Relaxed structures: P6/mmm NbAu2(10-10) on P42/mnm MnO2(100)

5 cells of NbAu2(10-10) on 5 of MnO2(100), with [1-21-6] along [012]; the film is strained by +0.9% and −2.2% in the plane and +0.6% along its normal. The learned potential PET-MAD placed the film on the substrate, for up to three pairs of terminations. DFT then relaxed up to 6 Å on each side of the interface, with the rest of the substrate held and the rest of the film rigid, and the same atoms of each slab alone.

The interface (30 Au, 50 Mn, 15 Nb and 100 O atoms), relaxed in r2SCAN+rVV10:
195
Lattice="-5.7249 4.3807 0 -2.8625 -8.7615 0 0 0 48" pbc="T T F"
O -5.727 -5.971 6.987
O -2.865 -5.971 6.987
O -5.727 -1.59 6.987
O -2.865 -1.59 6.987
O -5.727 2.79 6.987
Mn -4.296 -6.497 7.961
Mn -7.158 -2.116 7.961
Mn -4.296 -2.116 7.961
Mn -1.433 -2.116 7.961
Mn -4.296 2.264 7.961
O -2.861 -7.575 8.732
O -5.723 -3.194 8.732
O -2.861 -3.195 8.732
O -5.723 1.186 8.732
O -2.861 1.186 8.732
O -7.157 -5.307 9.356
O -4.294 -5.307 9.356
O -7.157 -0.926 9.356
O -4.294 -0.926 9.356
O -1.432 -0.926 9.356
Mn -5.725 -4.385 10.169
Mn -2.862 -4.385 10.169
Mn -5.725 -0.004 10.169
Mn -2.862 -0.004 10.169
Mn -5.725 4.377 10.169
O -7.156 -3.529 11.015
O -4.293 -3.529 11.015
O -1.431 -3.529 11.015
O -4.293 0.852 11.015
O -1.431 0.852 11.015
O -5.725 -5.72 11.527
O -2.863 -5.72 11.527
O -5.725 -1.34 11.527
O -2.863 -1.34 11.527
O -5.725 3.041 11.527
Mn -4.294 -6.571 12.381
Mn -7.156 -2.19 12.381
Mn -4.294 -2.19 12.381
Mn -1.431 -2.19 12.381
Mn -4.294 2.19 12.381
O -2.862 -7.428 13.238
O -5.725 -3.047 13.238
O -2.863 -3.047 13.238
O -5.725 1.333 13.238
O -2.863 1.333 13.238
O -7.156 -5.238 13.715
O -4.294 -5.238 13.715
O -7.156 -0.857 13.715
O -4.294 -0.857 13.715
O -1.431 -0.857 13.715
Mn -5.725 -4.381 14.572
Mn -2.863 -4.381 14.572
Mn -5.725 0 14.572
Mn -2.862 0 14.572
Mn 0 0 14.572
O -7.156 -3.524 15.429
O -4.294 -3.524 15.429
O -1.431 -3.524 15.429
O -4.294 0.857 15.429
O -1.431 0.857 15.429
O -5.725 -5.714 15.905
O -2.862 -5.714 15.905
O -5.725 -1.334 15.905
O -2.863 -1.333 15.905
O -5.725 3.047 15.905
Mn -4.294 -6.571 16.762
Mn -7.156 -2.19 16.762
Mn -4.294 -2.19 16.762
Mn -1.431 -2.19 16.762
Mn -4.294 2.19 16.762
O -2.862 -7.428 17.619
O -5.725 -3.047 17.619
O -2.863 -3.047 17.619
O -5.725 1.333 17.619
O -2.863 1.333 17.619
O -7.156 -5.238 18.096
O -4.294 -5.238 18.096
O -7.156 -0.857 18.096
O -4.294 -0.857 18.096
O -1.431 -0.857 18.096
Mn -5.725 -4.381 18.953
Mn -2.863 -4.381 18.953
Mn -5.725 0 18.953
Mn -2.862 0 18.953
Mn 0 0 18.953
O -7.156 -3.524 19.809
O -4.294 -3.524 19.809
O -1.431 -3.524 19.809
O -4.294 0.857 19.809
O -1.431 0.857 19.809
O -5.725 -5.714 20.286
O -2.862 -5.714 20.286
O -5.725 -1.334 20.286
O -2.863 -1.333 20.286
O -5.725 3.047 20.286
Mn -4.294 -6.571 21.143
Mn -7.156 -2.19 21.143
Mn -4.294 -2.19 21.143
Mn -1.431 -2.19 21.143
Mn -4.294 2.19 21.143
O -2.862 -7.428 22
O -5.725 -3.047 22
O -2.863 -3.047 22
O -5.725 1.333 22
O -2.863 1.333 22
O -7.156 -5.238 22.477
O -4.294 -5.238 22.477
O -7.156 -0.857 22.477
O -4.294 -0.857 22.477
O -1.431 -0.857 22.477
Mn -5.725 -4.381 23.333
Mn -2.863 -4.381 23.333
Mn -5.725 0 23.333
Mn -2.862 0 23.333
Mn 0 0 23.333
O -1.427 -3.487 24.145
O -7.163 -3.482 24.161
O -4.293 -3.5 24.155
O -4.297 0.876 24.167
O -1.425 0.88 24.179
O -5.744 -5.681 24.704
O -5.725 -1.269 24.75
O -2.865 -1.296 24.69
O -5.721 3.105 24.71
O -2.85 -5.624 24.786
Mn -4.324 -6.589 25.543
Mn -7.138 -2.246 25.501
Mn -4.275 -2.22 25.517
Mn -1.439 -2.2 25.482
Mn -4.296 2.15 25.507
O -5.717 -3.128 26.278
O -2.829 -3.112 26.318
O -5.753 1.306 26.308
O -2.887 1.275 26.347
O -2.852 -7.408 26.4
O -4.45 -5.432 27.002
O -4.171 -1.111 27.016
O -1.48 -1.053 27.008
O -4.365 3.318 27.051
O -6.942 -1.215 27.317
Mn -2.891 -4.513 27.529
Mn -5.571 0.012 27.627
Mn -5.843 -4.441 27.653
Mn -0.049 -0.079 27.668
Mn -2.83 -0.098 27.766
O -4.251 0.655 28.862
O -2.992 -5.833 29.11
O -5.304 -3.118 29.068
O -1.366 0.526 29.082
Nb -6.793 -1.744 29.307
O -6.338 2.244 29.64
Nb -5.477 0.695 30.337
Nb -4.088 -6.537 30.6
Nb -0.768 -0.549 30.698
Nb -4.712 -3.858 30.775
Au -6.653 -5.735 31.614
Au -2.048 -4.823 31.738
Au -7.315 -3.134 31.663
Au -3.185 0.419 31.812
Au -2.726 -2.217 31.888
Au -4.367 -5.326 33.216
Au -5.056 -2.699 33.229
Au -5.496 -0.058 33.19
Au -6.035 2.555 33.189
Au -3.765 -7.947 33.25
Nb -6.957 -4.449 34.539
Nb -2.357 -3.556 34.522
Nb -7.517 -1.811 34.521
Nb -2.951 -0.92 34.53
Nb -3.51 1.696 34.514
Au -3.8 -7.946 35.911
Au -4.373 -5.317 35.911
Au -4.945 -2.689 35.911
Au -5.518 -0.06 35.911
Au -6.09 2.568 35.911
Au -6.663 -5.755 37.204
Au -2.083 -4.879 37.204
Au -7.235 -3.127 37.204
Au -2.655 -2.251 37.204
Au -3.228 0.378 37.204
Nb -4.081 -6.634 38.604
Nb -4.654 -4.006 38.604
Nb -5.226 -1.377 38.604
Nb -0.646 -0.501 38.604
Nb -5.799 1.251 38.604
Au -6.664 -5.753 39.892
Au -2.084 -4.876 39.892
Au -7.236 -3.124 39.892
Au -2.656 -2.248 39.892
Au -3.229 0.38 39.892
Au -3.803 -7.943 41.259
Au -4.375 -5.314 41.259
Au -4.948 -2.686 41.259
Au -5.52 -0.058 41.259
Au -6.093 2.571 41.259

The strained slab of P6/mmm NbAu2(10-10) alone (30 Au and 15 Nb atoms), relaxed in r2SCAN+rVV10:
45
Lattice="-5.7249 4.3807 0 -2.8625 -8.7615 0 0 0 24" pbc="T T F"
Nb -3.963 -6.568 6.727
Nb -4.536 -3.939 6.727
Nb -5.108 -1.311 6.727
Nb -0.528 -0.435 6.727
Nb -5.681 1.317 6.727
Au -6.539 -5.692 7.627
Au -1.96 -4.816 7.627
Au -7.112 -3.063 7.627
Au -2.532 -2.187 7.627
Au -3.105 0.441 7.627
Au -3.677 -7.882 9.21
Au -4.25 -5.253 9.21
Au -4.822 -2.625 9.21
Au -5.395 0.004 9.21
Au -5.967 2.632 9.21
Nb -6.826 -4.377 10.492
Nb -2.246 -3.501 10.492
Nb -7.398 -1.748 10.492
Nb -2.818 -0.872 10.492
Nb -3.391 1.756 10.492
Au -3.678 -7.881 11.893
Au -4.25 -5.252 11.893
Au -4.823 -2.624 11.893
Au -5.395 0.004 11.893
Au -5.968 2.633 11.893
Au -6.54 -5.691 13.186
Au -1.96 -4.814 13.186
Au -7.112 -3.062 13.186
Au -2.532 -2.186 13.186
Au -3.105 0.442 13.186
Nb -3.959 -6.57 14.586
Nb -4.531 -3.941 14.586
Nb -5.104 -1.313 14.586
Nb -0.524 -0.437 14.586
Nb -5.676 1.316 14.586
Au -6.541 -5.688 15.873
Au -1.961 -4.812 15.873
Au -7.113 -3.059 15.873
Au -2.534 -2.183 15.873
Au -3.106 0.445 15.873
Au -3.68 -7.878 17.24
Au -4.253 -5.25 17.24
Au -4.825 -2.621 17.24
Au -5.398 0.007 17.24
Au -5.97 2.636 17.24
